Relaxed structures from a DFT study of the etch step (*O)SiF3 + H(g) → *O• + SiHF3(g) (H• breaking the last Si-O back bond, from the Si side; once the site has reacted with 2 HF) on α-cristobalite SiO2(101) with 4.9 F per nm²

They can include metastable forms and reference structures, such as a clean host or a free molecule. Learned potentials proposed many of the starting structures, and made any amorphous part.

A slab (F10H11O56Si32, net moment 1 μB), relaxed in r2SCAN+rVV10 with the first 40 atoms held:
109
Lattice="12.8567 0 0 -2.0524 12.6918 0 0 0 25" pbc="T T F"
H 7.08 2.814 6
H 3.353 5.987 6
H -0.375 9.16 6
H 8.755 12.333 6
H 1.73 0.184 6.474
H 10.859 3.357 6.474
H 7.132 6.53 6.474
H 3.405 9.703 6.474
O 5.86 1.102 7.332
O 2.133 4.275 7.332
O 11.262 7.448 7.332
O 7.535 10.621 7.332
Si 6.589 2.542 7.355
Si 2.862 5.715 7.355
Si -0.866 8.888 7.355
Si 8.264 12.061 7.355
Si 2.254 0.295 7.843
O 9.267 0.518 7.774
Si 11.383 3.467 7.843
O 5.539 3.691 7.774
Si 7.656 6.64 7.843
O 1.812 6.864 7.774
Si 3.929 9.813 7.843
O 10.941 10.037 7.774
O 0 2.816 7.898
O 9.129 5.989 7.898
O 5.402 9.162 7.898
O 1.675 12.335 7.898
Si 5.232 0.017 8.345
O 2.383 1.84 8.29
Si 1.505 3.19 8.345
O 11.512 5.013 8.29
Si 10.634 6.363 8.345
O 7.785 8.186 8.29
Si 6.907 9.536 8.345
O 4.058 11.358 8.29
O 7.806 2.577 8.414
O 4.078 5.75 8.414
O 0.351 8.923 8.414
O 9.481 12.096 8.414
Si 9.099 1.716 8.846
Si 5.377 4.891 8.848
Si 1.65 8.065 8.844
Si 10.78 11.238 8.845
O 10.407 2.669 8.868
O 6.682 5.844 8.865
O 2.954 9.018 8.865
O -0.776 12.195 8.865
O 5.251 0.655 9.827
O 1.548 3.843 9.822
O 10.668 7 9.83
O 6.931 10.177 9.828
O 8.889 1.121 10.339
O 5.187 4.296 10.336
O 1.456 7.473 10.332
O 10.59 10.643 10.331
Si 4.699 0.377 11.321
O 0.333 2.119 11.332
Si 1.034 3.573 11.325
O 9.387 5.312 11.343
Si 10.135 6.744 11.33
O 5.81 8.294 11.26
Si 6.381 9.812 11.297
O 1.928 11.615 11.308
O 3.583 1.481 11.724
O -0.035 4.705 11.744
O 9.095 7.905 11.742
O 5.195 10.855 11.659
O 11.072 0.63 11.759
Si 9.604 1.29 11.773
O 7.304 3.757 11.847
Si 5.814 4.38 11.826
O 3.572 6.97 11.843
Si 2.095 7.623 11.81
Si -1.644 10.792 11.817
O -0.183 10.107 11.885
H 6.763 0.243 12.144
O 9.729 2.845 12.184
O 2.235 9.175 12.237
O -1.462 12.345 12.225
Si 12.557 0.987 12.275
Si 8.798 4.155 12.291
O 5.925 5.912 12.325
Si 5.089 7.279 12.281
Si 1.325 10.503 12.297
O 5.879 0.527 12.407
O 2.261 3.637 12.368
O 11.367 6.782 12.37
O 7.582 9.943 12.377
H 4.837 10.79 12.552
Si 3.505 2.695 12.785
O 4.86 3.557 12.821
Si -0.193 5.923 12.794
O 1.125 6.845 12.833
Si 8.903 9.114 12.796
O 10.203 10.06 12.835
O 8.705 0.503 12.87
F 5.099 7.95 13.707
F 12.494 1.526 13.751
F 8.814 4.664 13.778
F 1.349 11.061 13.767
F 3.248 2.132 14.224
F -0.419 5.35 14.234
F 8.692 8.527 14.233
Si 6.72 12.563 14.341
F 5.645 11.424 14.437
F 8.136 11.961 14.625
F 8.456 0.957 15.415
H 6.158 11.621 17.391
